Relaxed structures: NaAcTe2

The outermost plane of Ac on both faces of a (11-20) film of NaAcTe2 was replaced by Sb, La or Bi. The film has 16 atoms in its cell. They relaxed, at the in-plane lattice that an earlier step gave it.

A (11-20) film of NaAcTe2, about 9 Å thick ({110} on the underlying cubic axes), relaxed in PBEsol (VASP):
16
Lattice="7.8829 0.0003 0 -2.822 7.6659 0 0 0 20.0768" pbc="T T F"
Te 1.354 1.849 6.41
Te 3.706 5.817 6.41
Ac 3.941 0 6.765
Na -1.411 3.833 6.837
Na 0 0 8.596
Ac 2.53 3.833 8.638
Te 5.22 1.9 8.933
Te -0.159 5.766 8.933
Te 1.252 1.934 11.143
Te 3.809 5.733 11.143
Ac 3.941 0 11.439
Na -1.411 3.833 11.481
Na 0 0 13.24
Ac 2.53 3.833 13.312
Te 5.117 1.984 13.667
Te -0.056 5.682 13.667

A (11-20) film of NaAcTe2, about 9 Å thick ({110} on the underlying cubic axes), with Sb for the outermost Ac, relaxed in PBEsol (VASP):
16
Lattice="7.8829 0.0003 0 -2.822 7.6659 0 0 0 20.2564" pbc="T T F"
Te 1.519 1.753 6.553
Te 3.542 5.914 6.553
Na -1.411 3.833 6.785
Sb 3.941 0 7.176
Na 0 0 8.517
Ac 2.53 3.833 8.691
Te 5.215 1.855 8.966
Te -0.154 5.811 8.966
Te 1.257 1.978 11.29
Te 3.804 5.688 11.29
Ac 3.941 0 11.566
Na -1.411 3.833 11.739
Sb 2.53 3.833 13.081
Na 0 0 13.472
Te 4.953 2.081 13.704
Te 0.108 5.586 13.704

A (11-20) film of NaAcTe2, about 9 Å thick ({110} on the underlying cubic axes), with La for the outermost Ac, relaxed in PBEsol (VASP):
16
Lattice="7.8829 0.0003 0 -2.822 7.6659 0 0 0 20.2564" pbc="T T F"
Te 1.459 1.782 6.518
Te 3.602 5.884 6.518
Na -1.411 3.833 6.911
La 3.941 0 6.968
Na 0 0 8.696
Ac 2.53 3.833 8.73
Te 5.218 1.898 9.016
Te -0.157 5.769 9.016
Te 1.254 1.936 11.24
Te 3.807 5.731 11.24
Ac 3.941 0 11.526
Na -1.411 3.833 11.56
Na 0 0 13.345
La 2.53 3.833 13.288
Te 5.013 2.051 13.738
Te 0.048 5.615 13.738

A (11-20) film of NaAcTe2, about 9 Å thick ({110} on the underlying cubic axes), with Bi for the outermost Ac, relaxed in PBEsol (VASP):
16
Lattice="7.8829 0.0003 0 -2.822 7.6659 0 0 0 20.2564" pbc="T T F"
Te 1.493 1.778 6.506
Te 3.568 5.888 6.506
Na -1.411 3.833 6.802
Bi 3.941 0 7.185
Na 0 0 8.494
Ac 2.53 3.833 8.677
Te 5.239 1.91 9.025
Te -0.179 5.756 9.025
Te 1.232 1.923 11.231
Te 3.828 5.743 11.231
Ac 3.941 0 11.58
Na -1.411 3.833 11.762
Bi 2.53 3.833 13.072
Na 0 0 13.454
Te 4.979 2.055 13.75
Te 0.082 5.611 13.75
